Relaxed structures from a DFT study of CH3C(O)CHCCH2 adsorbed on Sc/Si-terminated ScSi(010) (axes c < a < b)

They can include metastable forms and reference structures, such as a clean host or a free molecule. Learned potentials proposed many of the starting structures, and made any amorphous part.

A slab (C5H6OSc32Si32), relaxed in rev-vdW-DF2 with the first 32 atoms held:
76
Lattice="10.8048 0 0 -0.896 10.7675 0 0 0 25" pbc="T T F"
Sc 0.619 0.673 6
Sc 6.022 0.673 6
Sc 3.096 3.365 6
Sc 8.499 3.365 6
Sc 0.171 6.057 6
Sc 5.574 6.057 6
Sc 2.648 8.749 6
Sc 8.051 8.749 6
Si 3.321 0.673 6.562
Si 8.723 0.673 6.562
Si 0.395 3.365 6.562
Si 5.798 3.365 6.562
Si 2.873 6.057 6.562
Si 8.275 6.057 6.562
Si -0.053 8.749 6.562
Si 5.35 8.749 6.562
Si 4.559 2.019 8.182
Si 9.961 2.019 8.182
Si 1.634 4.711 8.182
Si 7.036 4.711 8.182
Si 4.111 7.403 8.182
Si 9.514 7.403 8.182
Si 1.186 10.095 8.182
Si 6.588 10.095 8.182
Sc 1.858 2.019 8.744
Sc 7.26 2.019 8.744
Sc 4.335 4.711 8.744
Sc 9.738 4.711 8.744
Sc 1.41 7.403 8.744
Sc 6.812 7.403 8.744
Sc 3.887 10.095 8.744
Sc 9.289 10.095 8.744
Sc 4.556 2.037 10.929
Sc 9.956 2.026 10.933
Sc 1.619 4.666 10.929
Sc 7.026 4.728 10.938
Sc 4.12 7.388 10.942
Sc 1.184 10.075 10.948
Sc 6.613 10.108 10.934
Sc 9.487 7.409 10.951
Si 3.925 10.129 11.437
Si 1.86 2.003 11.496
Si 7.252 2.033 11.489
Si 4.326 4.701 11.519
Si 9.726 4.721 11.499
Si 1.362 7.331 11.475
Si 6.804 7.421 11.529
Si 9.288 10.092 11.516
Si 2.69 8.688 12.87
Si 0.575 0.717 13.107
Si 6.017 0.701 13.137
Si 5.587 6.058 13.146
Si 3.092 3.307 13.156
Si 8.483 3.38 13.161
Si 0.146 6.07 13.175
Si 8.06 8.763 13.206
Sc 8.712 0.695 13.582
Sc 0.379 3.373 13.584
Sc 5.79 3.37 13.595
Sc 8.268 6.06 13.601
Sc 3.257 0.496 13.662
Sc 2.863 6.019 13.713
Sc 5.269 8.785 13.678
Sc 0.085 8.862 13.701
C 2.81 9.067 14.716
C 1.62 9.813 15.262
O 3.269 6.295 15.659
C 3.86 8.59 15.658
H 2.733 0.045 15.754
C 3.999 7.283 16.112
H 1.086 9.268 16.073
H 4.328 9.361 16.294
H 5.682 6.154 16.795
C 4.987 6.916 17.184
H 5.562 7.781 17.538
H 4.449 6.46 18.03

A slab (C5H6OSc32Si32), relaxed in rev-vdW-DF2 with the first 32 atoms held:
76
Lattice="10.8048 0 0 -0.896 10.7675 0 0 0 25" pbc="T T F"
Sc 0.619 0.673 6
Sc 6.022 0.673 6
Sc 3.096 3.365 6
Sc 8.499 3.365 6
Sc 0.171 6.057 6
Sc 5.574 6.057 6
Sc 2.648 8.749 6
Sc 8.051 8.749 6
Si 3.321 0.673 6.562
Si 8.723 0.673 6.562
Si 0.395 3.365 6.562
Si 5.798 3.365 6.562
Si 2.873 6.057 6.562
Si 8.275 6.057 6.562
Si -0.053 8.749 6.562
Si 5.35 8.749 6.562
Si 4.559 2.019 8.182
Si 9.961 2.019 8.182
Si 1.634 4.711 8.182
Si 7.036 4.711 8.182
Si 4.111 7.403 8.182
Si 9.514 7.403 8.182
Si 1.186 10.095 8.182
Si 6.588 10.095 8.182
Sc 1.858 2.019 8.744
Sc 7.26 2.019 8.744
Sc 4.335 4.711 8.744
Sc 9.738 4.711 8.744
Sc 1.41 7.403 8.744
Sc 6.812 7.403 8.744
Sc 3.887 10.095 8.744
Sc 9.289 10.095 8.744
Sc 4.567 2.022 10.941
Sc 9.959 2.017 10.936
Sc 1.624 4.702 10.945
Sc 7.037 4.722 10.932
Sc 4.108 7.418 10.939
Sc 9.514 7.386 10.936
Sc 1.2 10.072 10.92
Sc 6.585 10.111 10.959
Si 1.873 2.016 11.495
Si 7.256 2.02 11.521
Si 4.325 4.715 11.482
Si 9.741 4.705 11.508
Si 1.409 7.388 11.511
Si 6.811 7.421 11.501
Si 3.892 10.111 11.54
Si 9.28 10.072 11.454
Si 0.645 0.601 12.978
Si 3.083 3.385 13.114
Si 8.463 3.409 13.107
Si 6.043 0.687 13.198
Si 0.168 6.011 13.182
Si 5.562 6.069 13.158
Si 2.657 8.744 13.17
Si 8.061 8.783 13.162
Sc 5.776 3.387 13.579
Sc 2.867 6.048 13.587
Sc 8.261 6.08 13.576
Sc -0.047 8.729 13.58
Sc 5.365 8.753 13.6
Sc 3.246 0.695 13.781
Sc 8.905 0.801 13.766
Sc 0.31 3.179 13.758
C 10.21 1.7 15.463
O 2.527 1.107 15.613
H 8.336 0.616 15.817
C 1.897 2.138 16.139
C 0.533 2.405 16.088
C 9.317 1 16.195
H 3.602 3.424 16.305
H 0.222 3.234 16.737
C 2.789 3.047 16.949
H 9.437 0.751 17.256
H 2.249 3.9 17.381
H 3.256 2.466 17.759

A slab (C5H6OSc32Si32), relaxed in rev-vdW-DF2 with the first 32 atoms held:
76
Lattice="10.8048 0 0 -0.896 10.7675 0 0 0 25" pbc="T T F"
Sc 0.619 0.673 6
Sc 6.022 0.673 6
Sc 3.096 3.365 6
Sc 8.499 3.365 6
Sc 0.171 6.057 6
Sc 5.574 6.057 6
Sc 2.648 8.749 6
Sc 8.051 8.749 6
Si 3.321 0.673 6.562
Si 8.723 0.673 6.562
Si 0.395 3.365 6.562
Si 5.798 3.365 6.562
Si 2.873 6.057 6.562
Si 8.275 6.057 6.562
Si -0.053 8.749 6.562
Si 5.35 8.749 6.562
Si 4.559 2.019 8.182
Si 9.961 2.019 8.182
Si 1.634 4.711 8.182
Si 7.036 4.711 8.182
Si 4.111 7.403 8.182
Si 9.514 7.403 8.182
Si 1.186 10.095 8.182
Si 6.588 10.095 8.182
Sc 1.858 2.019 8.744
Sc 7.26 2.019 8.744
Sc 4.335 4.711 8.744
Sc 9.738 4.711 8.744
Sc 1.41 7.403 8.744
Sc 6.812 7.403 8.744
Sc 3.887 10.095 8.744
Sc 9.289 10.095 8.744
Sc 4.543 2.005 10.927
Sc 9.969 2.029 10.945
Sc 7.035 4.702 10.932
Sc 9.502 7.424 10.925
Sc 1.185 10.121 10.941
Sc 6.594 10.069 10.939
Sc 1.633 4.717 10.952
Sc 4.124 7.392 10.953
Si 1.426 7.434 11.447
Si 1.841 2.029 11.511
Si 7.261 2.003 11.46
Si 4.34 4.705 11.509
Si 9.736 4.716 11.515
Si 6.819 7.381 11.533
Si 3.889 10.078 11.501
Si 9.292 10.115 11.527
Si 0.141 6.175 12.993
Si 6.032 0.661 13.148
Si 3.107 3.323 13.088
Si 8.5 3.311 13.058
Si 0.612 0.764 13.204
Si 5.573 6.039 13.183
Si 2.64 8.72 13.165
Si 8.048 8.736 13.186
Sc 3.339 0.656 13.579
Sc 8.718 0.678 13.594
Sc 5.812 3.341 13.563
Sc 5.339 8.741 13.592
Sc -0.053 8.796 13.586
Sc 2.789 5.966 13.7
Sc 8.332 5.989 13.743
Sc 0.372 3.725 14.017
O 1.788 5.011 15.306
H 7.766 4.153 15.582
C 9.825 4.819 15.683
C 8.476 4.89 15.987
C 1.225 5.712 16.307
C -0.122 5.655 16.504
H 2.666 7.302 16.502
H 8.094 5.492 16.827
C 2.176 6.532 17.128
H 10.262 6.218 17.35
H 2.975 5.894 17.539
H 1.662 7.042 17.953

A slab (C5H6OSc32Si32), relaxed in rev-vdW-DF2 with the first 32 atoms held:
76
Lattice="10.8048 0 0 -0.896 10.7675 0 0 0 25" pbc="T T F"
Sc 0.619 0.673 6
Sc 6.022 0.673 6
Sc 3.096 3.365 6
Sc 8.499 3.365 6
Sc 0.171 6.057 6
Sc 5.574 6.057 6
Sc 2.648 8.749 6
Sc 8.051 8.749 6
Si 3.321 0.673 6.562
Si 8.723 0.673 6.562
Si 0.395 3.365 6.562
Si 5.798 3.365 6.562
Si 2.873 6.057 6.562
Si 8.275 6.057 6.562
Si -0.053 8.749 6.562
Si 5.35 8.749 6.562
Si 4.559 2.019 8.182
Si 9.961 2.019 8.182
Si 1.634 4.711 8.182
Si 7.036 4.711 8.182
Si 4.111 7.403 8.182
Si 9.514 7.403 8.182
Si 1.186 10.095 8.182
Si 6.588 10.095 8.182
Sc 1.858 2.019 8.744
Sc 7.26 2.019 8.744
Sc 4.335 4.711 8.744
Sc 9.738 4.711 8.744
Sc 1.41 7.403 8.744
Sc 6.812 7.403 8.744
Sc 3.887 10.095 8.744
Sc 9.289 10.095 8.744
Sc 4.565 2.008 10.94
Sc 1.628 4.71 10.934
Sc 4.098 7.401 10.946
Sc 9.514 7.397 10.923
Sc 1.189 10.092 10.944
Sc 6.574 10.109 10.919
Sc 9.955 2.029 10.953
Sc 7.046 4.707 10.958
Si 1.853 2.013 11.499
Si 7.271 2.023 11.532
Si 4.343 4.71 11.498
Si 9.722 4.708 11.529
Si 1.406 7.41 11.507
Si 6.793 7.386 11.47
Si 3.879 10.084 11.523
Si 9.3 10.117 11.456
Si 8.04 8.769 12.913
Si 6.009 0.683 13.134
Si 0.186 6.033 13.101
Si 5.595 6.054 13.148
Si 0.603 0.658 13.154
Si 3.1 3.36 13.162
Si 8.499 3.383 13.22
Si 2.626 8.741 13.181
Sc 3.303 0.672 13.59
Sc 0.408 3.355 13.588
Sc 5.79 3.371 13.594
Sc 2.879 6.048 13.585
Sc 8.715 0.572 13.733
Sc -0.153 8.7 13.698
Sc 5.406 8.755 13.736
Sc 8.339 6.284 13.85
O 6.268 9.037 15.503
C 9.122 7.857 15.575
H 7.469 0.96 15.779
H 0.101 6.662 15.912
C 8.61 9.17 16.002
C 7.321 9.673 15.987
C -0.419 7.608 16.08
C 7.923 0.279 16.547
H 9.323 9.816 16.541
H 0.065 8.286 16.807
H 8.81 0.759 16.98
H 7.133 0.215 17.314

A slab (C5H6OSc32Si32), relaxed in rev-vdW-DF2 with the first 32 atoms held:
76
Lattice="10.8048 0 0 -0.896 10.7675 0 0 0 25" pbc="T T F"
Sc 0.619 0.673 6
Sc 6.022 0.673 6
Sc 3.096 3.365 6
Sc 8.499 3.365 6
Sc 0.171 6.057 6
Sc 5.574 6.057 6
Sc 2.648 8.749 6
Sc 8.051 8.749 6
Si 3.321 0.673 6.562
Si 8.723 0.673 6.562
Si 0.395 3.365 6.562
Si 5.798 3.365 6.562
Si 2.873 6.057 6.562
Si 8.275 6.057 6.562
Si -0.053 8.749 6.562
Si 5.35 8.749 6.562
Si 4.559 2.019 8.182
Si 9.961 2.019 8.182
Si 1.634 4.711 8.182
Si 7.036 4.711 8.182
Si 4.111 7.403 8.182
Si 9.514 7.403 8.182
Si 1.186 10.095 8.182
Si 6.588 10.095 8.182
Sc 1.858 2.019 8.744
Sc 7.26 2.019 8.744
Sc 4.335 4.711 8.744
Sc 9.738 4.711 8.744
Sc 1.41 7.403 8.744
Sc 6.812 7.403 8.744
Sc 3.887 10.095 8.744
Sc 9.289 10.095 8.744
Sc 4.527 2.004 10.928
Sc 1.655 4.728 10.925
Sc 4.121 7.399 10.938
Sc 9.519 7.422 10.94
Sc 1.179 10.097 10.929
Sc 6.579 10.069 10.944
Sc 9.948 2.013 10.953
Sc 7.039 4.711 10.962
Si 1.848 2.032 11.483
Si 7.208 1.962 11.47
Si 4.336 4.709 11.506
Si 9.779 4.746 11.457
Si 1.416 7.41 11.492
Si 6.824 7.397 11.523
Si 3.883 10.088 11.494
Si 9.27 10.091 11.509
Si 8.484 3.354 12.913
Si 0.65 0.644 13.076
Si 3.066 3.365 13.137
Si 0.187 6.077 13.147
Si 5.569 6.07 13.141
Si 6.014 0.65 13.158
Si 2.651 8.747 13.159
Si 8.05 8.764 13.202
Sc 3.313 0.668 13.58
Sc 0.332 3.374 13.643
Sc 2.874 6.06 13.585
Sc 5.34 8.744 13.594
Sc -0.042 8.757 13.585
Sc 8.726 0.779 13.72
Sc 5.771 3.347 13.691
Sc 8.302 6.008 13.666
C 8.905 3.36 14.76
H 10.48 1.721 14.962
C 9.731 2.395 15.433
O 6.093 3.689 15.638
C 8.343 4.435 15.63
C 7.023 4.511 16.055
H 9.077 4.978 16.247
H 9.783 2.402 16.525
H 5.764 6.143 16.634
C 6.577 5.535 17.063
H 7.394 6.196 17.381
H 6.165 5.016 17.943
